Relaxed structures from a DFT study of an O vacancy near the interface of amorphous Al2O3 on amorphous InGaZn4O7

They can include metastable forms and reference structures, such as a clean host or a free molecule. Learned potentials proposed many of the starting structures, and made any amorphous part.

A reaction's end (Al52Ga11H2In11O154Zn44, charge +2), relaxed in r2SCAN:
274
Lattice="11 0 0 0 11 0 0 0 25.5228" pbc="T T T"
O 2.166 0.266 0.111
Al 3.579 1.324 0.133
Zn 3.577 4.306 0.075
Zn 2.446 6.779 0.108
Zn 0.523 1.272 0.196
O 5.516 3.829 0.158
O 8.583 7.764 0.167
Al 10.686 4.567 0.332
Zn 5.082 8.647 0.348
Zn 10.564 7.888 0.424
Ga 6.655 0.505 0.475
In 7.578 5.837 0.62
O 7.018 9.74 0.558
O 3.196 8.741 0.754
Zn 8.646 2.293 1.41
O 6.013 7.202 1.392
O 2.994 5.571 1.45
O 3.824 1.927 1.806
O 10.429 1.541 1.868
O 7.796 3.981 2.046
O 6.861 1.351 2.105
O 10.851 4.473 2.131
O 0.741 7.629 2.146
In 7.737 8.454 2.068
In 5.761 3.2 2.222
Zn 4.465 6.548 2.339
Zn 1.316 5.772 2.504
Zn 2.304 8.822 2.53
O 8.675 6.632 2.586
Zn 10.702 10.952 2.963
Ga 2.988 0.89 3.112
O 9.465 9.46 3.119
O 1.663 10.586 3.091
Zn 0.29 2.805 3.155
O 4.953 4.912 3.265
In 8.895 4.839 3.644
Zn 10.396 7.698 3.572
O 3.717 7.862 3.608
O 6.792 9.503 3.592
Zn 6.245 0.633 3.813
O 4.379 10.964 3.848
O 2.073 2.33 4.094
O 5.481 2.531 4.334
In 3.541 3.825 4.437
O 1.957 5.378 4.419
Zn 5.122 8.937 4.434
Ga 8.346 9.826 4.597
O 10.25 3.445 4.737
O 10.695 0.517 4.901
Zn 5.717 5.746 4.872
O 0.848 8.236 4.943
O 9.841 6.333 5.061
Zn 2.583 7.24 5.086
Zn 1.123 10.117 5.222
O 7.701 0.402 5.282
O 7.528 4.958 5.302
O 6.348 7.353 5.618
Zn 4.266 0.465 5.743
In 0.331 4.95 5.692
Zn 9.353 1.484 5.942
Zn 1.095 1.622 5.94
O 8.845 8.663 5.878
Ga 8.101 6.832 5.978
O 4.544 4.612 6.056
O 2.432 0.238 6.217
In 6.421 3.222 6.179
O 5.131 9.745 6.189
In 10.667 7.954 6.73
H 1.723 3.582 6.807
O 3.258 7.731 6.818
Zn 6.675 10.795 6.927
O 5.418 1.429 7.009
O 8.17 2.386 7.145
Zn 5.365 8.167 7.284
O 0.585 6.107 7.415
Zn 2.751 9.571 7.44
O 10.907 1.681 7.511
O 0.741 9.525 7.461
O 8.818 6.926 7.761
Zn 4.63 5.083 7.955
O 6.209 4.012 8.183
Zn 2.382 6.749 8.202
Ga 1.835 3.745 8.43
O 6.783 9.592 8.429
Zn 4.285 1.039 8.528
Zn 9.695 2.88 8.492
O 5.558 6.714 8.535
Zn 0.175 0.025 8.554
Zn 6.983 2.346 8.803
Zn 7.245 5.613 8.891
O 3.874 10.216 8.884
O 3.017 5.037 9.036
Zn 10.2 5.717 8.956
O 2.881 2.321 9.136
In 8.397 8.556 9.241
O 8.747 4.471 9.303
O 0.334 3.956 9.399
O 9.617 10.217 9.598
H 3.457 2.87 9.744
O 2.381 7.699 9.821
O 5.71 1.348 9.933
O 8.582 2.053 10.034
Zn 5.752 10.205 10.103
O 1.259 0.028 10.206
O 10.426 7.168 10.214
O 7.531 7.067 10.41
Zn 5.525 7.258 10.394
In 2.887 9.571 10.669
Ga 8.634 0.385 10.779
Ga 1.076 7.267 11.015
Ga 8.435 3.674 11.088
In 2.137 1.616 11.24
Zn 3.449 5.121 11.237
O 4.806 8.828 11.244
O 6.611 3.899 11.314
Zn 0.413 4.413 11.345
Zn 10.832 10.001 11.323
O 7.309 10.27 11.271
Ga 5.462 2.44 11.398
O 3.749 3.181 11.379
Zn 8.97 6.943 11.749
O 3.588 0.253 11.786
O 9.608 4.941 11.807
O 4.939 6.123 11.934
O 1.698 5.775 12.003
O 1.217 8.83 11.981
O 9.854 0.451 12.131
O 0.704 2.713 12.185
O 9.432 8.658 12.595
O 8.444 2.623 12.849
Zn 6.474 5.29 12.761
Zn 4.758 7.826 12.991
Zn 7.781 9.581 13.023
O 5.671 1.602 13.116
Ga 10.171 1.992 13.148
Al 4.175 0.504 13.407
O 8.008 6.228 13.584
Zn 0.035 8.595 13.646
Zn 9.678 5.276 13.773
O 3.013 7.53 13.848
Al 1.996 6.077 14.019
O 3.158 1.689 14.091
Ga 7.127 2.426 14.115
Zn 4.314 3.265 14.082
O 6.362 8.32 14.092
Zn 1.537 2.723 14.192
O 2.725 4.434 14.194
O 0.207 6.67 14.176
O 6.182 4.067 14.32
O 4.242 9.977 14.341
O 0.218 1.224 14.39
O 10.488 3.703 14.397
O 7.223 10.639 14.584
O 1.25 9.61 14.806
Al 2.868 8.903 14.936
Al 7.589 7.301 14.961
Al 5.809 9.753 15.25
Al 0.37 10.976 15.536
O 7.808 1.891 15.752
O 9.085 7.798 15.812
O 1.784 5.998 15.942
O 9.713 10.406 15.938
Al 8.136 0.183 15.967
Al 5.896 4.779 16.05
O 4.339 5.686 15.997
Al 0.143 6.724 16.016
O 4.563 3.22 16.123
Al 10.735 3.772 16.119
Al 2.94 4.452 16.13
O 1.481 3.251 16.241
O 6.82 6.373 16.218
O 5.331 0.158 16.538
O 10.088 5.411 16.572
O 3.193 8.391 16.581
O 6.406 8.902 16.694
O 0.916 0.516 17.036
O 7.386 4.146 16.973
Al 9.732 8.956 16.961
Al 4.832 1.777 17.106
O 0.335 8.189 17.052
O 9.844 2.845 17.248
Al 3.527 6.494 17.411
Al 1.603 1.985 17.518
Al 7.951 2.519 17.532
Al 8.538 5.361 17.534
O 7.736 0.039 17.715
Al 6.426 7.459 17.796
Al 1.922 8.638 17.821
O 3.274 1.532 17.927
O 3.056 4.728 17.911
Al 6.084 10.247 17.969
O 6.151 2.338 18.2
O 5.033 6.544 18.432
O 7.784 6.599 18.562
O 2.424 7.186 18.623
O 9.461 9.423 18.658
O 2.211 10.024 18.828
O 1.085 2.929 18.912
O 8.77 1.904 19.114
Al 10.188 3.066 19.107
O 9.167 4.569 19.086
O 5.969 8.82 19.071
Al 8.933 0.14 19.239
Al 3.314 0.337 19.236
O 5.077 0.133 19.304
Al 2.494 4.167 19.456
Al 5.731 3.1 19.717
O 3.926 3.106 20.099
O 6.449 4.691 20.058
O 1.137 5.272 20.067
Al 8.18 5.611 20.146
Al 5.187 5.931 20.084
O 0.718 8.392 20.137
Al 9.99 8.491 20.051
O 10.666 0.241 20.255
Al 2.015 6.943 20.327
Al 1.175 10.127 20.408
O 9.334 6.978 20.465
O 3.567 5.58 20.648
Al 5.028 8.65 20.569
O 7.736 10.804 20.553
Al 6.083 0.345 20.831
O 2.436 0.418 20.779
O 10.536 3.022 20.949
O 3.294 8.34 20.976
O 5.893 2.064 21.143
O 5.835 7.163 21.2
Al 0.576 4.351 21.43
O 9.501 9.177 21.635
Al 10.739 1.415 21.663
O 5.284 9.998 21.66
Al 4.245 2.624 21.841
O 8.357 5.539 22.025
O 2.18 3.752 22.087
O 1.816 6.614 22.142
Al 9.006 7.292 22.181
Al 8.39 10.484 22.217
O 0.952 10.042 22.344
O 9.225 1.123 22.513
Al 3.281 5.33 22.513
Al 2.348 0.301 22.567
Al 2.946 8.082 22.732
O 3.954 1.141 22.77
O 4.703 4.074 22.819
O 6.826 0.323 23.037
O 1.058 1.583 22.952
O 10.787 4.807 22.972
O 7.618 7.918 23.019
Al 5.952 7.223 23.087
O 4.182 6.844 23.188
Al 8.955 4.569 23.327
O 10.404 7.488 23.282
O 7.552 3.373 23.399
Al 10.605 9.307 23.359
Al 5.054 10.59 23.388
Al 7.904 1.656 23.548
O 3.24 9.855 23.511
Al 0.769 6.354 23.634
Al 1.635 3.218 23.788
O 8.96 9.95 23.883
Al 6.036 4.2 23.986
O 2.311 5.093 24.131
O 5.748 8.884 24.085
O 6.5 5.87 24.222
O 1.891 7.876 24.194
Al 7.703 8.894 24.538
O 2.996 2.682 24.789
Al 2.103 9.546 25.024
O 5.015 0.417 25.141
O 0.378 3.122 25.117
O 9.078 4.74 25.113
O 0.281 9.554 25.079
O 8.041 1.482 25.28
O 0.373 6.13 25.432

A reaction's end (Al52Ga11H2In11O154Zn44, charge +2), relaxed in r2SCAN:
274
Lattice="11 0 0 0 11 0 0 0 25.5228" pbc="T T T"
Al 3.628 1.337 0.031
Zn 3.579 4.401 0.032
Zn 0.545 1.285 0.138
O 5.545 3.888 0.126
O 8.546 7.711 0.142
Al 10.684 4.553 0.349
Zn 5.067 8.636 0.333
Zn 2.192 6.956 0.412
Zn 10.491 7.883 0.367
Ga 6.657 0.46 0.484
In 7.55 5.777 0.626
O 7.004 9.696 0.552
O 3.206 8.826 0.821
Zn 8.647 2.24 1.407
O 2.947 5.558 1.448
O 5.982 7.169 1.367
O 3.954 1.834 1.705
O 10.426 1.482 1.79
O 7.806 3.915 2.041
O 6.877 1.269 2.123
In 5.779 3.117 2.145
O 0.884 7.555 2.052
In 7.688 8.397 2.076
O 10.846 4.434 2.151
Zn 4.404 6.564 2.291
Zn 1.337 5.67 2.63
O 8.648 6.56 2.552
Zn 2.327 8.863 2.666
Zn 10.673 10.812 2.754
O 9.47 9.305 2.885
Ga 2.984 0.911 3.011
O 1.615 10.642 3.043
Zn 0.301 2.701 3.1
O 4.941 4.855 3.093
Zn 10.428 7.607 3.401
In 8.975 4.777 3.604
O 6.842 9.459 3.641
O 3.768 7.847 3.653
Zn 6.167 0.525 3.81
O 2.117 2.403 3.779
O 4.272 10.995 3.917
O 5.463 2.531 4.284
In 3.561 3.786 4.33
O 2.046 5.348 4.476
Ga 8.546 9.921 4.522
Zn 5.729 5.695 4.58
Zn 5.242 8.806 4.572
O 10.169 0.047 4.748
O 10.13 3.203 4.687
O 0.883 8.31 4.748
O 10.19 6.085 4.865
Zn 2.561 7.292 5.102
O 7.607 0.404 5.236
O 7.539 5.038 5.207
Zn 0.888 10.243 5.238
O 8.758 8.394 5.581
Zn 9.309 1.56 5.695
In 0.454 4.602 5.693
O 5.999 7.187 5.707
Zn 4.042 0.387 5.803
Ga 7.793 6.823 5.929
O 4.606 4.608 5.972
In 6.317 3.238 6.105
O 5.168 9.846 6.189
O 2.196 0.254 6.388
In 10.598 7.638 6.373
H 1.541 3.344 6.577
Zn 6.612 0.03 6.878
O 3.022 7.847 6.912
O 5.154 1.558 7.096
O 7.934 2.274 7.067
Zn 1.42 1.8 7.235
O 0.327 9.35 7.196
H 3.477 4.353 7.398
O 0.527 5.985 7.377
O 10.55 1.449 7.545
Zn 5.175 5.747 7.513
Zn 2.2 9.602 7.647
O 8.557 6.803 7.655
Zn 4.806 8.712 7.662
O 6.362 4.255 8.148
Zn 2.288 6.575 8.153
Zn 9.375 2.697 8.345
O 3.368 4.825 8.251
Zn 10.601 10.681 8.314
Zn 4.04 0.992 8.62
O 5.635 7.245 8.594
O 6.669 10.051 8.569
Zn 6.685 2.361 8.72
O 3.75 10.07 8.802
In 7.815 8.386 8.868
Zn 7.631 5.454 8.959
O 2.357 2.03 9.068
Zn 10.594 5.591 9.078
O 9.182 4.3 9.353
O 9.278 9.849 9.495
Ga 2.688 3.771 9.642
O 1.11 10.364 9.675
O 2.681 7.295 9.895
O 5.473 1.42 9.955
O 8.381 1.945 9.969
O 1.169 4.696 9.969
Zn 5.795 10.386 10.338
O 7.582 6.916 10.377
O 10.602 7.091 10.35
Zn 5.507 7.113 10.515
Ga 8.662 0.241 10.625
In 2.939 9.329 10.641
In 1.408 1.041 10.838
Zn 10.666 9.244 10.837
Ga 8.509 3.502 11.127
O 3.784 3.551 11.128
Ga 1.313 6.949 11.059
Ga 5.385 2.603 11.346
O 6.713 3.903 11.347
O 4.906 8.87 11.289
O 7.278 10.596 11.548
O 10.287 0.377 11.551
O 3.149 0.211 11.715
Zn 0.42 4.38 11.749
Zn 9.021 6.918 11.702
O 9.548 4.848 11.923
O 1.293 8.655 11.865
O 0.716 2.53 12.104
O 5.123 6.184 12.196
Zn 3.596 5.052 12.348
O 1.731 5.744 12.394
O 9.473 8.705 12.518
O 8.507 2.341 12.817
Ga 10.206 1.647 12.908
Zn 6.674 5.224 12.878
O 5.465 1.659 13.01
Zn 4.849 7.939 13.106
Zn 7.824 9.594 13.065
Al 3.933 0.522 13.258
Zn 0.153 8.683 13.52
O 8.093 6.328 13.655
Zn 9.742 5.392 13.88
O 3.082 7.578 13.933
Ga 7.154 2.171 14.11
O 6.485 8.49 14.115
O 3.061 1.669 14.173
Zn 1.478 2.733 14.155
O 2.922 4.479 14.206
Al 1.997 6.162 14.193
Zn 4.404 3.064 14.272
O 0.246 6.869 14.294
O 4.267 10.058 14.273
O 0.034 1.274 14.416
O 6.3 3.931 14.357
O 10.858 3.998 14.419
O 7.231 10.897 14.561
O 1.304 9.74 14.711
Al 2.899 9.004 14.947
Al 7.623 7.398 15.028
Al 5.828 9.919 15.251
Al 0.375 0.016 15.528
O 7.902 1.953 15.822
O 9.09 7.845 15.918
O 9.729 10.427 15.943
Al 8.182 0.244 16.036
O 4.382 5.683 16.042
O 1.804 5.984 16.012
Al 5.975 4.8 16.059
Al 0.184 6.832 16.09
O 4.636 3.232 16.213
Al 10.908 3.917 16.162
Al 3.046 4.426 16.192
O 6.77 6.446 16.186
O 1.608 3.25 16.253
O 5.38 0.222 16.555
O 3.22 8.505 16.583
O 10.168 5.512 16.652
O 6.427 8.972 16.661
O 0.958 0.551 17.01
O 7.467 4.244 16.987
Al 9.765 9.018 17.016
O 0.398 8.307 17.066
Al 4.908 1.803 17.216
O 9.948 2.986 17.241
Al 1.667 1.994 17.539
Al 8.05 2.632 17.535
Al 3.569 6.477 17.466
Al 8.642 5.405 17.604
O 7.777 0.01 17.752
Al 6.448 7.494 17.779
Al 1.987 8.71 17.848
O 3.327 1.542 17.965
O 3.107 4.737 17.964
Al 6.123 10.273 17.989
O 6.255 2.4 18.237
O 5.075 6.564 18.448
O 7.815 6.64 18.558
O 2.458 7.228 18.619
O 9.522 9.459 18.703
O 1.147 2.943 18.929
O 2.26 10.081 18.869
O 8.874 1.918 19.05
Al 10.268 3.103 19.114
O 9.2 4.59 19.137
O 5.971 8.84 19.052
O 5.146 0.194 19.315
Al 8.989 0.164 19.264
Al 3.373 0.378 19.3
Al 2.552 4.188 19.525
Al 5.8 3.118 19.767
O 3.989 3.097 20.11
O 6.495 4.717 20.082
O 1.155 5.303 20.063
Al 5.219 5.94 20.094
O 0.765 8.425 20.149
Al 10.039 8.519 20.088
Al 8.199 5.647 20.18
O 10.713 0.27 20.279
Al 2.04 6.975 20.335
Al 1.217 10.161 20.447
O 9.36 7.011 20.477
O 3.592 5.575 20.63
Al 5.049 8.651 20.564
O 7.795 10.822 20.565
O 2.48 0.445 20.828
Al 6.149 0.359 20.884
O 10.566 3.038 20.949
O 3.325 8.334 20.983
O 5.945 2.08 21.183
O 5.878 7.177 21.181
Al 0.592 4.38 21.43
O 5.298 10.004 21.639
Al 10.769 1.441 21.687
O 9.563 9.2 21.666
Al 4.272 2.621 21.859
O 2.208 3.757 22.034
O 8.4 5.558 22.037
O 1.845 6.636 22.142
Al 9.055 7.299 22.205
Al 8.432 10.482 22.242
O 0.98 10.07 22.376
O 9.257 1.13 22.535
Al 3.301 5.332 22.51
Al 2.369 0.317 22.618
O 3.985 1.144 22.799
O 4.725 4.084 22.8
Al 2.988 8.063 22.761
O 6.853 0.311 22.987
O 1.083 1.615 22.964
O 10.809 4.809 22.972
O 7.645 7.955 22.98
Al 5.989 7.222 23.069
O 4.228 6.819 23.152
Al 8.98 4.57 23.338
O 10.456 7.495 23.298
O 7.572 3.377 23.37
Al 10.636 9.316 23.378
Al 5.078 10.558 23.379
Al 7.906 1.661 23.54
O 3.275 9.831 23.501
Al 0.838 6.345 23.666
Al 1.659 3.264 23.782
O 8.982 9.945 23.913
Al 6.062 4.215 23.958
O 2.292 5.082 24.088
O 5.759 8.862 24.068
O 6.556 5.876 24.176
O 1.958 7.847 24.247
Al 7.709 8.875 24.539
O 3.044 2.738 24.761
Al 2.137 9.548 25.03
O 5.054 0.39 25.086
O 0.41 3.141 25.117
O 9.079 4.702 25.122
O 0.31 9.535 25.098
O 8.002 1.473 25.267
O 0.332 6.12 25.424
O 2.191 0.305 25.498

A reaction's end (Al52Ga11H2In11O154Zn44, charge +2), relaxed in r2SCAN:
274
Lattice="11 0 0 0 11 0 0 0 25.5228" pbc="T T T"
Al 3.651 1.351 0.03
O 2.226 0.3 0.093
O 5.547 3.858 0.146
Zn 3.609 4.353 0.05
Zn 0.578 1.303 0.155
Zn 2.4 6.838 0.202
O 8.605 7.779 0.185
Al 10.7 4.586 0.333
Zn 10.571 7.913 0.42
Zn 5.108 8.669 0.357
Ga 6.692 0.507 0.481
In 7.606 5.858 0.631
O 7.034 9.74 0.584
O 3.223 8.783 0.786
Zn 8.688 2.302 1.392
O 6.043 7.229 1.4
O 3.023 5.574 1.465
O 3.987 1.903 1.694
O 10.474 1.55 1.835
O 7.836 3.97 2.043
O 6.926 1.345 2.113
O 10.863 4.484 2.132
O 0.824 7.618 2.123
In 7.751 8.469 2.127
In 5.812 3.192 2.204
Zn 4.499 6.563 2.331
Zn 1.343 5.747 2.525
O 8.683 6.611 2.579
Zn 2.341 8.85 2.587
Zn 10.697 10.894 2.793
Ga 3.075 0.898 2.94
O 9.52 9.375 3.024
Zn 0.336 2.811 3.138
O 1.676 10.656 3.069
O 5.036 4.936 3.249
Zn 10.453 7.676 3.526
In 8.941 4.832 3.64
O 3.796 7.888 3.616
O 6.936 9.549 3.706
Zn 6.337 0.59 3.81
O 2.191 2.403 3.805
O 4.41 10.971 3.807
O 5.488 2.523 4.333
In 3.584 3.879 4.377
O 1.968 5.394 4.432
Zn 5.214 8.975 4.454
O 10.272 3.417 4.73
Ga 8.639 10.007 4.662
O 10.264 0.193 4.811
Zn 5.773 5.79 4.869
O 0.974 8.378 4.852
O 9.933 6.357 5.043
H 2.118 1.558 5.096
Zn 2.636 7.248 5.053
Zn 1.03 10.341 5.148
O 7.573 5.016 5.292
O 7.609 0.402 5.4
O 6.405 7.424 5.612
Zn 4.31 0.576 5.651
In 0.362 4.911 5.737
O 2.311 0.843 5.794
O 8.979 8.692 5.935
Zn 9.435 1.548 5.964
O 4.576 4.642 6.021
Ga 8.183 6.87 5.965
In 6.454 3.232 6.151
O 4.813 9.736 6.255
In 10.864 8.074 6.616
O 3.285 7.548 6.828
H 1.609 3.766 6.888
Zn 6.568 10.777 6.93
O 5.373 1.448 7.011
O 8.208 2.483 7.127
Zn 5.469 8.111 7.266
O 1.017 9.769 7.277
O 0.525 6.23 7.418
Zn 1.517 1.256 7.468
Zn 3.057 9.382 7.47
O 10.668 1.44 7.661
O 8.659 6.842 7.793
Zn 4.622 5.095 7.917
O 6.186 4.005 8.155
Zn 2.336 6.703 8.242
O 6.667 9.522 8.381
Ga 1.893 3.825 8.545
Zn 4.297 1.229 8.607
Zn 9.685 2.869 8.573
O 5.534 6.697 8.563
Zn 10.981 10.727 8.69
Zn 7.011 2.39 8.801
O 2.557 2.119 8.852
Zn 7.229 5.589 8.866
Zn 10.132 5.746 8.936
O 3.8 10.366 8.939
O 3.075 5.075 9.115
In 8.28 8.468 9.216
O 0.316 4.018 9.397
O 8.722 4.448 9.354
O 2.203 7.833 9.726
O 9.471 10.103 9.667
O 5.721 1.377 9.938
O 8.537 2.031 10.073
Zn 5.649 10.198 10.09
O 10.356 7.17 10.225
O 1.132 10.985 10.256
Zn 5.473 7.217 10.423
O 7.467 7.037 10.466
In 2.802 9.605 10.716
Ga 8.526 0.363 10.811
In 2.123 1.679 11.04
Ga 1.015 7.279 11.005
Ga 8.393 3.676 11.13
O 4.708 8.804 11.22
O 6.566 3.913 11.329
Zn 3.435 5.069 11.299
O 7.193 10.25 11.275
Ga 5.399 2.469 11.39
O 3.678 3.151 11.409
Zn 0.371 4.419 11.377
Zn 10.743 9.984 11.475
O 3.489 0.297 11.805
O 9.576 4.949 11.837
Zn 8.934 6.943 11.773
O 1.673 5.794 11.979
O 4.899 6.117 11.979
O 1.171 8.805 12.023
O 0.686 2.682 12.135
O 9.733 0.439 12.174
O 9.4 8.663 12.631
Zn 6.454 5.302 12.784
O 8.427 2.647 12.865
Zn 4.729 7.84 13
Zn 7.726 9.573 13.022
O 5.634 1.612 13.105
Ga 10.159 1.998 13.137
Al 4.123 0.527 13.413
O 7.99 6.237 13.605
Zn 10.998 8.57 13.706
Zn 9.647 5.266 13.803
O 2.989 7.537 13.855
Al 1.984 6.082 14.023
Ga 7.098 2.416 14.114
Zn 4.31 3.264 14.107
O 6.341 8.328 14.093
O 3.181 1.679 14.239
Zn 1.554 2.698 14.151
O 2.716 4.437 14.179
O 0.192 6.656 14.192
O 6.176 4.068 14.33
O 4.225 9.981 14.326
O 0.223 1.213 14.356
O 10.497 3.695 14.383
O 7.204 10.653 14.581
O 1.234 9.611 14.82
Al 2.855 8.913 14.939
Al 7.572 7.319 14.975
Al 5.788 9.771 15.253
Al 0.367 10.993 15.533
O 7.803 1.896 15.748
O 9.078 7.812 15.816
O 1.784 6.001 15.944
O 9.711 10.414 15.931
Al 8.131 0.186 15.96
O 4.335 5.701 15.99
Al 0.147 6.717 16.032
Al 10.742 3.764 16.108
Al 2.936 4.463 16.13
Al 5.891 4.782 16.061
O 4.58 3.249 16.151
O 1.485 3.256 16.234
O 6.815 6.378 16.227
O 5.328 0.163 16.542
O 10.085 5.405 16.563
O 3.193 8.405 16.581
O 6.41 8.911 16.686
O 0.908 0.535 17.033
O 7.389 4.151 16.979
Al 9.737 8.967 16.962
Al 4.835 1.787 17.106
O 0.335 8.187 17.061
O 9.846 2.848 17.243
Al 3.538 6.503 17.413
Al 1.613 1.996 17.515
Al 7.955 2.521 17.528
Al 8.544 5.362 17.538
O 7.744 0.047 17.713
Al 6.436 7.466 17.795
Al 1.926 8.65 17.825
O 3.281 1.541 17.93
O 3.058 4.743 17.911
Al 6.093 10.256 17.969
O 6.16 2.337 18.202
O 5.046 6.547 18.431
O 7.799 6.61 18.562
O 2.44 7.202 18.626
O 9.478 9.439 18.659
O 2.22 10.042 18.826
O 1.093 2.943 18.909
O 8.779 1.914 19.115
Al 10.198 3.075 19.104
O 9.184 4.582 19.089
O 5.982 8.826 19.065
Al 8.948 0.151 19.237
Al 3.331 0.347 19.238
O 5.092 0.138 19.308
Al 2.506 4.181 19.459
Al 5.746 3.109 19.716
O 3.942 3.121 20.099
O 6.468 4.699 20.06
O 1.153 5.293 20.069
Al 8.2 5.628 20.149
Al 5.207 5.94 20.086
O 0.737 8.41 20.137
Al 10.01 8.509 20.052
O 10.688 0.256 20.256
Al 2.037 6.962 20.331
Al 1.194 10.143 20.41
O 9.352 6.997 20.466
O 3.585 5.598 20.647
Al 5.047 8.658 20.566
O 7.759 10.806 20.551
O 2.459 0.431 20.784
Al 6.108 0.354 20.834
O 10.55 3.036 20.949
O 3.315 8.355 20.978
O 5.905 2.073 21.143
O 5.863 7.174 21.195
Al 0.589 4.367 21.424
O 9.531 9.191 21.642
Al 10.759 1.43 21.663
O 5.306 10.004 21.656
Al 4.26 2.64 21.842
O 8.386 5.555 22.027
O 2.199 3.771 22.075
O 1.84 6.643 22.145
Al 9.038 7.308 22.186
Al 8.413 10.49 22.221
O 0.975 10.06 22.351
O 9.249 1.13 22.513
Al 3.304 5.351 22.511
Al 2.368 0.316 22.57
Al 2.974 8.093 22.741
O 3.969 1.16 22.786
O 4.726 4.092 22.816
O 6.854 0.33 23.013
O 1.077 1.603 22.956
O 10.813 4.819 22.974
O 7.649 7.937 23.02
Al 5.983 7.237 23.084
O 4.214 6.856 23.179
Al 8.979 4.583 23.327
O 10.437 7.506 23.292
O 7.577 3.387 23.39
Al 10.632 9.326 23.366
Al 5.093 10.584 23.38
Al 7.923 1.669 23.538
O 3.27 9.864 23.511
Al 0.809 6.369 23.645
Al 1.648 3.261 23.777
O 8.984 9.961 23.894
Al 6.066 4.223 23.978
O 2.321 5.116 24.122
O 5.778 8.891 24.091
O 6.534 5.89 24.219
O 1.931 7.888 24.218
Al 7.731 8.899 24.555
O 3.016 2.728 24.767
Al 2.143 9.566 25.032
O 5.079 0.418 25.096
O 0.4 3.151 25.113
O 9.096 4.753 25.113
O 0.319 9.581 25.09
O 8.061 1.491 25.269
O 0.386 6.149 25.437
